Relaxed structures: Co9B2Ge4

One point defect at a time was put into Co9B2Ge4: B vacancy; H interstitial. The perfect cell has 30 atoms. Its lattice was held, and the atoms relaxed.

A neutral B vacancy in Co9B2Ge4 (I-42m), 30-atom cell, spin-polarized, relaxed in r2SCAN:
{"group": "C2", "cell": {"a": 9.658, "b": 8.662, "c": 8.543, "beta": 116.25}, "sites": [["B", "2b", 0, 0.5001, 0.5], ["B", "4c", 0.0001, 0.5001, 0.7463], ["Co", "2a", 0, 0.9996, 0], ["Co", "2b", 0, 0.9995, 0.5], ["Co", "4c", 0.0768, 0.6989, 0.4177], ["Co", "4c", 0.0768, 0.3094, 0.1558], ["Co", "4c", 0.0772, 0.691, 0.9204], ["Co", "4c", 0.0774, 0.3013, 0.6596], ["Co", "4c", 0.1995, 0.4242, 0.4706], ["Co", "4c", 0.2003, 0.5757, 0.729], ["Co", "4c", 0.2015, 0.5756, 0.2314], ["Co", "4c", 0.2036, 0.424, 0.9692], ["Ge", "4c", 0.1505, 0.8456, 0.2249], ["Ge", "4c", 0.151, 0.1538, 0.9271], ["Ge", "4c", 0.1514, 0.154, 0.4255], ["Ge", "4c", 0.1521, 0.8468, 0.7268]]}

A neutral B vacancy in Co9B2Ge4 (I-42m), 30-atom cell, spin-polarized, relaxed in PBEsol:
{"group": "C2", "cell": {"a": 9.596, "b": 8.608, "c": 8.482, "beta": 116.23}, "sites": [["B", "2b", 0, 0.5004, 0.5], ["B", "4c", 0.0006, 0.5, 0.2516], ["Co", "2a", 0, 0.0014, 0], ["Co", "2b", 0, 0.9985, 0.5], ["Co", "4c", 0.074, 0.6925, 0.9159], ["Co", "4c", 0.0748, 0.3072, 0.1586], ["Co", "4c", 0.0767, 0.3016, 0.6606], ["Co", "4c", 0.0776, 0.6985, 0.4165], ["Co", "4c", 0.1983, 0.5775, 0.7274], ["Co", "4c", 0.1987, 0.4232, 0.4719], ["Co", "4c", 0.1989, 0.4231, 0.9701], ["Co", "4c", 0.1996, 0.5763, 0.2284], ["Ge", "4c", 0.1513, 0.1527, 0.4236], ["Ge", "4c", 0.1525, 0.8475, 0.7298], ["Ge", "4c", 0.153, 0.8462, 0.224], ["Ge", "4c", 0.1543, 0.1536, 0.9282]]}

A neutral H interstitial in Co9B2Ge4 (I-42m), 30-atom cell, spin-polarized, relaxed in r2SCAN:
31
Lattice="-4.3311 4.3311 2.1358 4.3311 4.3311 2.1358 0 0 -8.5433" pbc="T T T"
Co -4.315 4.34 -6.374
B 0.001 4.336 -6.365
Ge -1.338 1.364 -5.507
Co 0.649 2.598 -5.27
Co -1.724 3.687 -5.338
Co 1.738 4.994 -5.327
Co -0.64 6.05 -5.25
Ge -2.998 5.662 -5.085
B 0.008 4.325 -4.237
Ge -2.955 2.979 -3.363
Co -0.636 2.594 -3.195
Co 1.728 3.682 -3.158
Co 0.669 6.052 -3.188
Co -1.721 4.97 -3.132
Ge -1.363 7.289 -3.096
B 0.013 4.323 -2.097
Ge -1.327 1.347 -1.223
Co -1.723 3.678 -1.06
Co 0.682 2.614 -1
Co 1.727 4.979 -1.049
Co -0.639 6.048 -1.02
H -0.957 7.695 -0.952
Ge -2.993 5.657 -0.817
B 0.004 4.336 0.047
Co -0.014 8.639 0.04
Ge -2.98 3.003 0.905
Co -0.645 2.607 1.068
Co -1.714 5.009 1.134
Co 0.657 6.06 1.084
Co 1.722 3.687 1.159
Ge -1.303 7.355 1.433

A neutral H interstitial in Co9B2Ge4 (I-42m), 30-atom cell, spin-polarized, relaxed in PBEsol:
31
Lattice="-4.3041 4.3041 2.1206 4.3041 4.3041 2.1206 0 0 -8.4822" pbc="T T T"
Ge 1.317 1.318 -7.167
Co -4.287 4.318 -6.328
B 0 4.309 -6.315
Ge -1.324 1.348 -5.455
Co -1.705 3.657 -5.285
Co 1.717 4.969 -5.279
Co 0.651 2.602 -5.243
Co -0.646 6.001 -5.227
B 0.009 4.3 -4.2
Ge -2.944 2.964 -3.329
Co -0.637 2.586 -3.16
Co 0.668 6.006 -3.155
Co 1.713 3.645 -3.144
Co -1.695 4.944 -3.121
Ge -1.349 7.249 -3.073
B 0.014 4.295 -2.085
Ge -1.316 1.328 -1.215
Co 0.681 2.599 -0.998
Co -1.697 3.644 -1.041
Co 1.708 4.952 -1.035
Co -0.648 6.001 -1.023
H -0.934 7.66 -0.968
Ge -2.974 5.618 -0.811
B 0.002 4.307 0.039
Co -0.004 8.593 0.047
Ge -2.973 2.99 0.9
Co -0.655 2.605 1.077
Co 1.696 3.653 1.135
Co -1.697 4.982 1.121
Co 0.659 6.01 1.083
Ge -1.291 7.313 1.404
